Relaxed point defects in TeSe3 (P3121)

Each is one defect in a periodic cell, named by the atoms that it adds and removes. Nearby atoms may have rearranged, and its site needn't be the most stable one. Unless it was free, the lattice is the bulk crystal's, which may come from another functional.

One interstitial H atom (HSe36Te12, charge +1), loosely relaxed in r2SCAN+rVV10:
49
Lattice="-8.7587 0 -5.1936 4.3793 7.5852 -5.1936 4.3793 -7.5852 -10.3872" pbc="T T T"
Te 1.274 -0.054 -19.045
Te -0.586 1.079 -17.307
Se -2.776 -4.827 -15.576
Te -0.608 -1.092 -15.574
Se 4.086 -0.883 -15.494
Se 3.087 -3.707 -13.862
Se -1.328 -3.991 -13.807
Se -3.272 -0.011 -13.847
Te 1.246 -0.02 -13.803
Se 5.516 -0.012 -13.76
Se -1.288 3.914 -13.825
Se -2.797 -3.034 -12.177
Se 5.963 -3.109 -12.127
Se 1.636 -2.831 -12.107
Se 4.024 0.88 -12.061
Te -0.658 1.09 -12.099
Se 1.579 4.457 -12.14
Se -2.779 4.815 -12.095
Se -0.265 -6.745 -11.948
H -1.424 -5.956 -11.347
Se -4.714 -0.884 -10.473
Se -2.897 -4.68 -10.362
Te -0.678 -1.102 -10.365
Se 3.998 -0.822 -10.38
Se 1.587 2.777 -10.357
Se 1.667 -4.54 -10.349
Se 6.017 3.044 -10.321
Se -2.794 3.114 -10.337
Se -3.263 -0.04 -8.765
Se 3.133 -3.676 -8.679
Se -1.293 3.906 -8.67
Se -1.326 -3.943 -8.637
Te 1.158 0.009 -8.602
Se -5.691 3.638 -8.617
Se 3.075 3.648 -8.637
Se -4.812 0.812 -7.039
Te -0.745 1.232 -6.972
Se 1.607 4.525 -6.966
Se 1.661 -2.894 -6.916
Se 4.019 0.862 -6.92
Se -2.777 4.851 -6.912
Se -4.625 -0.938 -5.399
Te -0.682 -1.093 -5.298
Se 1.607 2.847 -5.186
Se -2.804 3.155 -5.167
Te 3.741 6.485 -5.181
Se -2.874 -0.318 -3.96
Te 1.273 -0.056 -3.48
Te -0.639 1.044 -1.773

One interstitial H atom (HSe36Te12, charge -1), loosely relaxed in r2SCAN+rVV10:
49
Lattice="-8.7587 0 -5.1936 4.3793 7.5852 -5.1936 4.3793 -7.5852 -10.3872" pbc="T T T"
Te 1.208 -0.065 -19.019
Te -0.624 0.961 -17.206
Se -2.896 -5.061 -15.824
Se 4.056 -0.789 -15.502
Te -0.675 -1.343 -15.417
Se 3.155 -3.625 -13.876
Se -1.363 3.865 -13.868
Te 1.276 -0.059 -13.846
Se -3.21 -0.003 -13.824
Se -1.056 -3.804 -13.675
Se 5.576 0.046 -13.714
Se 5.975 -3.209 -12.171
Se -2.73 -3.106 -12.162
Se -2.99 4.623 -12.19
Se 1.827 -2.645 -12.091
Te -0.629 1.042 -12.128
Se -0.284 -6.674 -11.969
Se 4.048 0.862 -12.033
H -1.479 5.983 -11.348
Se -2.76 -4.753 -10.387
Te -0.64 -1.135 -10.375
Se 4.065 -0.853 -10.354
Se -4.711 -0.777 -10.425
Se 1.524 2.851 -10.429
Se -2.849 3.026 -10.376
Se 5.969 3.083 -10.4
Se 1.691 -4.378 -10.333
Se -3.219 0.06 -8.697
Se -5.679 3.712 -8.71
Se 2.977 3.692 -8.675
Se -1.383 3.973 -8.722
Se -1.29 -3.944 -8.594
Se 3.199 -3.689 -8.619
Te 1.216 0.002 -8.639
Se -2.802 -3.038 -6.987
Se -4.712 0.956 -6.989
Se 1.5 4.547 -6.994
Se 1.704 -2.783 -6.934
Se 4.03 0.901 -6.925
Te -0.675 1.153 -6.933
Se -2.818 4.81 -6.903
Se -4.819 -0.825 -5.413
Se 1.555 2.826 -5.277
Te 3.649 6.566 -5.22
Te -0.688 -0.981 -5.128
Se -2.764 3.093 -5.108
Te 1.278 0.045 -3.446
Se -2.917 0.196 -3.017
Te -0.57 1.304 -1.681

One interstitial H atom (HSe36Te12, atomic moments summing to 0.7 μB), loosely relaxed in r2SCAN+rVV10:
49
Lattice="-8.7587 0 -5.1936 4.3793 7.5852 -5.1936 4.3793 -7.5852 -10.3872" pbc="T T T"
Te 1.218 -0.033 -19.027
Te -0.654 1.034 -17.259
Se -2.823 -4.907 -15.722
Te -0.662 -1.195 -15.533
Se 4.057 -0.795 -15.517
Se 3.102 -3.637 -13.887
Se -1.361 3.854 -13.882
Te 1.237 -0.065 -13.83
Se -3.238 -0.004 -13.834
Se 5.528 0.031 -13.755
Se -1.205 -3.945 -13.732
Se 5.992 -3.14 -12.178
Se -2.953 4.646 -12.189
Se -2.711 -3.125 -12.135
Se 1.665 -2.737 -12.103
Te -0.663 1.046 -12.116
Se 4.013 0.859 -12.047
Se -0.268 -6.623 -11.949
H -1.465 5.966 -11.289
Te -0.619 -1.128 -10.36
Se 4.046 -0.85 -10.372
Se -4.715 -0.797 -10.417
Se 1.562 2.828 -10.409
Se -2.843 3.035 -10.37
Se 5.953 3.084 -10.401
Se -2.762 -4.805 -10.344
Se 1.652 -4.439 -10.321
Se -3.224 0.038 -8.691
Se 3.039 3.648 -8.67
Se -5.651 3.716 -8.691
Se -1.365 3.969 -8.73
Se -1.288 -3.97 -8.606
Se 3.151 -3.674 -8.623
Te 1.252 -0.009 -8.638
Se -2.773 -3.055 -6.969
Se -4.688 0.927 -6.966
Se 1.565 4.502 -6.987
Se 1.656 -2.768 -6.935
Se 4.027 0.895 -6.915
Te -0.649 1.132 -6.94
Se -2.799 4.828 -6.937
Se -4.79 -0.842 -5.379
Se 1.601 2.81 -5.249
Te 3.688 6.578 -5.227
Te -0.658 -1.002 -5.133
Se -2.774 3.111 -5.146
Te 1.3 0.042 -3.449
Se -2.904 0.302 -2.992
Te -0.555 1.309 -1.7
